Relaxed structures: amorphous In57Mg30Al13 oxide

A learned potential made each cell by melting and quenching, and DFT then relaxed it at 0 K.

A cell of the glass, with its volume free (Al6In24Mg13O58), relaxed in r2SCAN+rVV10:
101
Lattice="10.8642 0 0 0 10.8642 0 0 0 10.8642" pbc="T T T"
In 5.406 9.422 0.071
O 4.582 6.495 0.43
O 8.204 4.642 0.521
Mg 6.729 6.666 0.467
O 0.545 7.739 0.546
In 9.975 5.942 0.601
In 2.654 7.311 0.638
In 2.493 0.278 0.729
Mg 6.887 2.078 0.708
O 6.269 0.246 1.009
O 2.514 4.463 0.965
O 3.494 9.277 1.017
O 0.883 1.705 1.16
Mg 4.565 4.681 1.236
O 6.537 8.358 1.447
O 8.923 1.482 1.706
O 9.676 9.65 1.722
O 3.699 1.371 2.03
Al 7.605 4.429 2.166
In 7.728 9.969 2.174
In 2.349 2.94 2.32
O 6.408 5.707 2.306
O 1.371 10.112 2.327
O 6.608 2.975 2.496
O 10.017 6.482 2.607
In 10.726 0.624 2.74
In 0.224 8.311 2.678
Mg 5.308 0.669 2.838
O 2.229 7.376 2.821
Mg 3.068 9.296 3.079
O 8.954 4.036 3.22
O 3.902 4.306 3.171
In 5.784 7.517 3.243
O 4.978 9.609 3.542
Mg 8.191 2.134 3.579
O 7.154 0.422 3.699
Al 10.029 5.254 3.826
O 1.585 1.83 3.941
O 0.828 4.633 4.047
O 7.49 8.476 4.042
In 2.649 5.77 4.08
In 5.538 3.641 4.272
O 9.797 1.338 4.482
O 10.407 8.838 4.621
O 4.281 7.121 4.722
O 2.426 9.833 4.855
O 4.829 1.656 4.997
In 6.481 9.982 5.13
O 7.279 2.875 5.247
In 0.454 2.951 5.267
O 6.291 5.361 5.322
In 2.921 0.918 5.372
O 9.357 5.737 5.357
In 8.883 7.725 5.399
O 3.51 4.861 5.896
Al 4.874 6.011 6.046
Mg 0.755 9.525 5.981
Mg 7.945 4.534 6.116
Al 9.484 1.068 6.225
In 3.493 8.65 6.3
O 2.051 2.489 6.647
O 9.691 2.844 6.573
O 1.634 7.886 6.637
In 6.183 1.876 6.709
O 5.226 9.772 6.673
O 0.053 0.293 6.819
O 7.894 0.472 6.799
O 7.527 7.949 6.91
Al 2.584 4.1 7.181
O 1.008 4.911 7.253
O 2.804 10.768 7.284
O 4.612 7.024 7.421
O 5.848 3.559 7.834
O 8.485 4.981 8.04
Mg 5.899 8.46 8.009
Mg 1.37 1.123 8.124
In 10.267 3.948 8.259
In 0.966 6.829 8.254
O 5.489 0.951 8.533
O 10.158 8.005 8.5
Al 4.028 10.77 8.539
In 8.274 7.055 8.645
O 3.303 4.073 8.762
In 7.715 0.243 8.951
Mg 4.379 6.134 9.231
O 4.356 9.18 9.169
O 0.449 2.495 9.29
Mg 4.54 2.647 9.295
In 7.06 4.171 9.443
O 6.415 6.25 9.396
O 7.085 9.233 9.449
O 2.465 6.486 9.592
O 3.042 0.949 9.669
O 9.704 10.83 9.743
O 8.018 2.18 9.825
O 0.042 5.208 9.831
Mg 1.859 4.46 10.04
In 9.929 8.951 10.478
O 8.613 7.32 10.75
In 9.985 1.786 10.766
O 5.544 3.439 10.802

A cell of the glass, with its volume free (Al5In25Mg13O58), relaxed in r2SCAN+rVV10:
101
Lattice="10.778 0 0 0 10.778 0 0 0 10.778" pbc="T T T"
O 4.281 5.258 0.008
In 0.345 4.062 0.208
O 0.241 10.086 0.252
Mg 3.437 3.384 0.377
In 2.562 6.324 0.427
O 8.415 0.269 0.605
O 2.718 0.608 0.702
In 8.904 6.977 0.721
O 10.557 2.099 0.756
In 6.034 4.936 1.129
O 4.814 9.046 1.053
O 5.91 0.932 1.225
In 1.92 9.478 1.277
In 6.871 9.727 1.346
O 7.687 3.374 1.415
O 2.059 4.498 1.482
O 10.302 5.557 1.598
Mg 9.91 0.558 1.866
O 7.599 5.981 1.97
O 4.673 3.243 2.064
O 2.119 7.466 2.115
In 4.064 0.825 2.277
O 8.784 8.46 2.25
O 5.103 6.29 2.805
In 6.744 2.206 2.874
In 8.925 4.584 2.927
In 4.152 8.174 2.92
O 0.432 10.363 2.979
In 1.105 5.589 3.116
O 3.073 9.962 3.126
O 8.508 0.94 3.402
O 6.332 9.054 3.351
O 2.786 2.023 3.649
Al 3.726 3.497 3.564
In 7.067 7.128 3.626
In 10.282 8.647 3.585
O 5.542 0.914 4.041
O 10.654 3.952 4.063
O 7.669 3.534 4.261
O 2.626 4.756 4.305
In 1.7 0.382 4.441
O 8.668 6.111 4.513
O 0.519 7.115 4.454
Mg 4.436 5.793 4.645
O 4.964 3.899 4.726
In 7.507 10.252 4.675
O 3.569 7.572 4.924
In 9.176 2.305 5.107
O 9.115 8.939 5.308
O 6.091 6.608 5.506
O 0.358 1.633 5.629
In 1.41 3.493 5.599
Al 4.965 0.542 5.673
Mg 1.792 7.779 5.822
O 3.281 0.19 5.866
Mg 9.795 7.028 5.937
In 7.514 4.985 5.981
O 1.013 9.75 6.116
O 5.942 9.899 6.145
O 8.264 0.723 6.216
Mg 4.856 3.383 6.535
In 4.941 8.108 6.467
O 8.683 3.414 6.875
In 9.903 10.346 6.88
O 5.353 1.586 7.003
O 2.987 3.163 7.156
O 0.555 7.133 7.214
Al 2.411 10.164 7.158
O 0.598 4.229 7.407
O 8.611 6.245 7.369
O 3.091 8.576 7.441
O 6.13 4.437 7.497
Mg 6.941 0.494 7.808
Mg 10.139 2.787 8.008
O 3.242 5.698 8.029
O 8.34 9.558 8.139
Mg 3.806 1.722 8.369
Al 2.121 4.307 8.357
Mg 10.336 5.845 8.439
Mg 2.002 7.244 8.514
O 5.552 7.696 8.479
O 2.526 0.271 8.623
O 10.328 0.85 8.599
Mg 7.652 3.891 8.715
In 7.688 7.516 8.721
In 5.121 5.599 8.883
O 5.574 10.74 9.287
O 7.343 1.99 9.368
O 9.527 3.877 9.575
O 1.248 5.614 9.648
O 1.94 3.08 9.734
O 9.723 7.418 9.681
In 4.435 9.129 9.755
O 4.668 2.577 9.908
O 6.977 5.483 9.941
In 9.287 9.746 9.976
In 1.154 1.045 10.074
Al 5.912 1.426 10.242
O 2.615 8.201 10.201
O 7.513 8.447 10.631
Mg 8.696 2.265 10.771

A cell of the glass, with its volume free (Al6In24Mg13O58), relaxed in r2SCAN+rVV10:
101
Lattice="10.8017 0 0 0 10.8017 0 0 0 10.8017" pbc="T T T"
O 7.43 5.166 0.003
O 4.562 4.481 0.139
O 0.895 9.169 0.06
O 8.865 10.14 0.175
Mg 9.127 1.26 0.449
In 1.874 0.141 0.582
In 1.025 3.3 0.628
Mg 9.493 6.165 0.608
In 6.157 3.447 0.834
Al 1.433 7.667 0.894
O 2.566 2.01 1.122
O 8.086 7.684 1.055
Mg 3.554 5.724 1.245
O 6.179 9.919 1.481
O 1.77 5.009 1.58
O 10.745 7.349 1.781
In 9.536 9.092 1.889
O 5.087 6.785 2.009
In 4.519 8.837 2.038
In 7.086 6.217 2.221
O 2.607 7.875 2.197
O 5.328 2.15 2.282
O 8.697 1.532 2.418
O 3.225 10.479 2.39
O 9.043 5.45 2.515
O 0.363 10.38 2.496
In 6.803 0.728 2.564
O 10.776 3.201 2.629
Mg 3.525 1.55 2.757
O 6.788 4.09 2.822
Mg 8.811 3.569 3.064
O 3.952 4.567 3.344
In 10.78 1.355 3.485
In 1.874 4.116 3.461
In 1.924 9.368 3.58
Al 5.326 3.515 3.814
In 10.181 6.612 3.782
O 8.891 8.612 3.841
Mg 4.681 6.461 4.017
O 2 2.011 4.054
O 4.785 8.581 4.151
O 6.767 6.665 4.308
O 6.594 10.796 4.447
O 0.677 8.094 4.639
O 4.704 1.994 4.696
O 0.828 5.326 4.751
In 6.916 8.706 4.788
O 8.9 3.537 5.133
O 10.194 0.567 5.297
O 5.717 4.397 5.35
O 2.311 10.148 5.526
In 9.93 9.307 5.618
Al 5.808 0.987 5.667
In 7.535 5.191 5.715
O 3.525 6.613 5.664
In 2.885 1.505 5.906
O 9.333 6.254 5.862
Mg 10.411 4.5 6.05
In 4.094 8.78 6.12
In 1.534 6.883 6.232
In 8.944 1.799 6.397
O 8.08 9.71 6.391
O 2.945 3.525 6.548
Mg 4.26 4.933 6.472
O 4.62 0.12 6.681
O 6.911 1.747 6.752
O 5.975 8.213 6.8
O 0.231 2.889 7.127
O 0.038 8.186 7.203
In 1.47 9.894 7.518
O 0.87 5.402 7.575
Al 1.647 3.779 7.652
O 2.817 8.342 7.739
Al 7.062 9.239 7.724
Mg 9.377 6.82 7.852
O 2.264 1.008 7.966
O 7.912 5.3 7.983
O 10.463 10.576 8.204
O 4.731 5.088 8.326
O 8.913 2.103 8.489
Mg 0.101 1.584 8.666
In 4.251 0.461 8.8
Mg 6.938 1.602 8.771
O 8.075 8.224 8.763
O 6.429 10.447 8.901
O 5.014 2.335 9.184
In 6.303 6.099 9.221
O 2.248 3.844 9.321
Al 4.058 3.833 9.396
In 8.651 3.916 9.49
In 10.038 9.034 9.506
Mg 1.02 5.725 9.561
Mg 3.537 8.118 9.558
O 10.258 6.966 9.698
O 5.426 7.789 9.942
O 3.445 10.017 10.195
O 10.383 4.5 10.437
O 2.412 6.81 10.498
O 0.177 1.49 10.632
O 7.564 2.321 10.63
In 6.994 9.042 10.586

A cell of the glass, with its volume free (Al5In25Mg13O58), relaxed in r2SCAN+rVV10:
101
Lattice="10.77 0 0 0 10.77 0 0 0 10.77" pbc="T T T"
O 4.784 8.482 0.12
O 0.862 2.943 0.213
O 2.134 5.361 0.322
O 10.757 8.377 0.279
O 2.516 0.259 0.436
In 6.721 1.416 0.467
O 10.669 0.259 0.906
O 8.043 7.999 1.015
O 9.027 3.15 1.213
O 4.973 5.786 1.228
Mg 8.97 9.883 1.195
In 0.074 4.586 1.331
O 5.915 3.177 1.395
In 6.13 7.542 1.422
In 3.7 9.595 1.568
O 2.679 7.657 1.739
In 3.936 2.545 1.856
Al 1.138 0.778 2.049
O 7.67 0.567 2.097
In 3.06 5.686 2.318
In 0.683 8.269 2.327
O 4.646 0.584 2.387
O 10.345 6.383 2.387
Mg 5.998 4.676 2.696
O 2.268 1.921 2.915
Mg 8.73 7.397 2.905
O 5.34 8.804 2.894
O 1.869 10.075 2.858
O 1.46 4.531 3.024
O 9.601 9.168 2.962
In 8.627 2.356 3.138
O 10.623 1.282 3.342
O 6.952 6.406 3.256
O 4.192 4.16 3.439
In 6.454 10.597 3.624
O 7.047 3.706 4.046
O 9.706 3.963 4.114
In 3.228 0.418 4.185
In 0.195 5.716 4.289
Mg 9.727 10.527 4.304
O 1.081 7.688 4.419
In 0.775 2.766 4.514
O 8.132 0.91 4.632
O 3.669 6.685 4.642
In 5.669 7.474 4.636
O 5.169 0.97 4.948
O 9.291 6.931 4.943
Mg 3.196 4.834 5.156
In 8.08 5.2 5.206
Al 2.609 7.993 5.21
O 6.592 9.199 5.273
O 3.56 9.466 5.328
In 5.691 2.932 5.37
O 1.293 4.499 5.714
O 2.231 1.509 5.765
O 10.288 9.99 6.12
O 6.328 6.12 6.168
O 10.367 2.116 6.387
O 4.063 3.665 6.364
In 10.488 7.938 6.379
Mg 8.434 1.458 6.453
In 5.337 10.271 6.558
O 1.919 7.864 6.837
O 7.048 2.794 6.895
O 9.1 5.039 6.983
In 0.822 0.55 7.138
Al 3.216 2.32 7.055
O 7.271 0.155 7.53
In 0.011 3.919 7.488
O 4.469 1.222 7.614
O 4.66 8.722 7.919
Mg 7.815 4.075 8.084
In 6.003 6.799 8.117
Al 2.871 8.697 8.057
O 2.324 10.364 8.342
Mg 6.234 1.623 8.391
O 2.138 2.477 8.447
O 9.929 7.915 8.415
In 8.697 9.78 8.558
O 1.259 4.955 8.742
O 10.476 0.19 8.865
O 9.373 3.159 8.973
O 7.208 8.314 9.014
O 4.468 5.882 9.152
O 7.249 5.527 9.461
Mg 5.709 9.468 9.539
Mg 3.442 1.101 9.556
O 2.267 8.013 9.555
O 6.827 2.976 9.678
In 0.61 6.699 9.721
Al 2.042 3.797 9.915
O 5.337 0.537 9.976
Mg 8.503 7.105 10.026
In 1.075 9.882 10.139
O 8.267 0.174 10.327
In 5.364 4.389 10.298
In 9.947 1.725 10.356
O 3.637 3.072 10.538
Mg 8.446 4.207 10.45
O 9.766 5.644 10.559
Mg 3.522 6.909 10.581

A cell of the glass, with its volume free (Al6In24Mg12O57), relaxed in r2SCAN+rVV10:
99
Lattice="10.791 0 0 0 10.791 0 0 0 10.791" pbc="T T T"
O 6.543 8.695 0.059
O 7.72 3.566 0.495
O 4.341 10.559 0.484
Al 8.593 5.064 0.596
In 1.161 4.046 0.811
O 7.315 0.817 0.929
O 9.451 9.032 0.952
O 4.677 2.784 1.12
O 2.603 5.428 1.198
O 10.15 4.807 1.265
Mg 1.43 9.301 1.391
O 0.74 7.455 1.511
In 4.807 8.581 1.484
O 8.148 6.482 1.595
Mg 0.086 1.264 1.942
In 3.573 1.129 1.961
O 5.064 6.538 2.003
In 8.026 9.986 2.034
In 6.743 2.631 2.089
O 1.682 0.206 2.25
Mg 9.787 7.413 2.3
In 4.185 4.614 2.386
O 0.883 2.937 2.507
O 2.933 8.532 2.456
O 6.552 8.841 3.026
In 6.716 6.47 3.119
O 9.433 0.588 3.159
In 1.756 6.814 3.196
O 6.066 4.263 3.332
In 10.213 4.199 3.377
O 8.455 3.15 3.472
O 4.35 10.742 3.536
O 3.569 2.655 3.554
O 6.72 1.234 3.838
O 10.474 6.198 3.838
O 9.311 8.629 3.774
O 3.003 5.42 3.999
In 2.537 9.907 4.091
Al 8.4 1.573 4.422
Al 9.912 10.127 4.382
In 4.807 1.48 4.895
In 2.276 3.698 4.904
O 7.441 6.146 5.029
O 1.989 8.025 4.966
In 6.693 9.726 4.955
O 0.688 10.41 5.022
O 0.278 3.405 5.133
Mg 7.177 4.092 5.075
Mg 9.291 7.12 5.285
O 8.641 10.75 5.464
O 8.284 2.493 5.928
O 5.133 8.393 5.864
O 5.031 5.793 6.127
In 3.325 6.933 6.053
O 3.154 10.685 6.101
O 3.769 2.773 6.261
O 7.694 8.358 6.276
O 5.781 0.274 6.368
Al 6.387 7.052 6.352
O 2.573 5.051 6.666
O 10.393 8.019 6.71
In 1.236 9.329 6.818
In 9.981 3.262 6.889
O 6.27 3.687 6.933
Al 4.463 9.722 6.943
Al 4.566 4.284 6.987
O 9.271 5.316 7.014
Mg 2.565 1.438 7.114
Mg 7.028 1.774 7.493
In 8.933 9.67 7.455
O 3.008 8.503 7.57
O 1.007 2.587 7.72
O 6.5 6.652 8.108
O 0.108 10.571 8.132
In 7.522 4.83 8.281
In 10.077 6.702 8.366
In 1.997 4.3 8.501
O 8.661 3.06 8.555
O 5.097 9.563 8.579
O 7.98 0.257 8.727
O 4.096 4.193 8.714
O 2.953 0.817 8.912
O 9.249 8.424 9.151
Mg 0.999 1.298 9.313
O 6.04 1.835 9.275
Mg 5.491 7.77 9.325
O 0.933 5.847 9.382
Mg 3.271 9.695 9.588
In 4.164 2.401 9.836
O 8.582 5.873 9.837
Mg 10.359 9.795 10.042
In 6.194 10.653 9.993
In 8.486 1.833 10.194
O 2.014 2.903 10.19
O 1.456 9.189 10.272
O 3.901 7.846 10.401
In 2.05 7.072 10.67
Mg 8.243 7.766 10.679
O 10.394 1.047 10.77

A cell of the glass, with its volume free (Al5In25Mg13O58), relaxed in r2SCAN+rVV10:
101
Lattice="10.8755 0 0 0 10.8755 0 0 0 10.8755" pbc="T T T"
O 1.186 0.117 0.01
In 10.039 2.327 0.144
Mg 6.795 3.402 0.189
Mg 1.447 4.57 0.159
O 3.875 1.282 0.52
Al 6.714 6.237 0.598
In 9.688 7.538 0.797
O 5.26 7.146 1.014
O 9.189 9.753 1.027
O 3.039 5.263 1.182
O 6.379 10.563 1.407
O 0.687 3.077 1.455
Mg 0.246 9.914 1.489
In 2.072 1.508 1.557
O 8.672 1.618 1.605
In 2.664 7.284 1.572
O 0.684 8.025 1.639
O 3.401 9.301 1.589
O 5.863 2.99 1.943
O 7.308 5.271 1.935
In 5.413 8.78 2.259
In 5.015 1.124 2.405
Mg 4.25 4.264 2.398
In 8.216 10.552 2.707
O 1.311 0.04 2.81
O 9.445 6.974 2.817
O 3.343 2.52 2.921
In 7.615 2.895 3.022
Al 8.415 5.648 3.222
Mg 0.155 3.628 3.296
O 9.198 4.087 3.453
Mg 0.457 7.06 3.472
O 7.177 8.89 3.48
O 2.343 7.653 3.611
Mg 2.731 9.664 3.582
O 4.581 10.454 3.687
O 9.799 9.843 3.891
O 7.22 0.972 4.015
O 0.96 5.169 4.096
O 3.858 5.058 4.158
O 4.872 7.776 4.221
In 0.233 0.332 4.647
Al 3.518 6.738 4.572
O 0.789 2.369 4.704
In 2.76 3.37 4.829
O 7.924 6.179 4.833
In 8.755 8.155 4.775
In 5.801 9.426 5.112
O 7.148 3.213 5.193
O 10.695 7.483 5.319
O 1.843 10.092 5.462
Al 7.787 1.606 5.562
O 3.904 1.907 5.847
O 9.45 1.165 5.962
In 0.542 5.575 6.088
O 2.64 6.979 6.146
In 8.011 4.793 6.301
O 7.505 8.989 6.288
Mg 10.865 2.477 6.529
O 2.028 4.13 6.73
In 1.075 8.507 6.702
O 4.668 9.832 6.787
In 3.048 0.274 6.942
In 5.458 2.766 6.942
O 9.977 4.182 6.948
O 5.088 4.799 7.027
O 7.061 1.125 7.093
Mg 8.392 10.488 7.224
O 10.108 9.524 7.384
O 1.206 1.34 7.646
In 3.452 5.819 7.612
O 7.171 3.708 7.899
O 0.421 6.689 7.894
O 8.26 6.145 8.052
In 5.628 8.897 8.341
O 2.064 9.654 8.348
In 2.247 3.012 8.527
Mg 6.347 5.426 8.537
O 4.047 1.868 8.558
In 8.99 7.999 8.589
O 5.024 6.972 8.671
Mg 7.891 2.178 8.753
O 7.55 9.562 8.908
In 0.217 10.64 8.958
In 9.823 4.892 9.05
O 2.842 4.87 9.387
O 9.313 0.898 9.467
O 0.493 3.345 9.641
Mg 0.98 7.214 9.654
O 4.77 10.223 9.7
Al 4.841 1.089 9.941
O 10.515 8.625 9.881
O 6.512 1.627 10.087
O 8.594 3.57 10.179
O 2.735 7.557 10.323
O 5.93 5.023 10.425
Mg 4.16 6.057 10.438
In 2.916 9.65 10.418
O 7.952 7.161 10.64
O 10.818 5.868 10.666
In 7.749 10.717 10.659
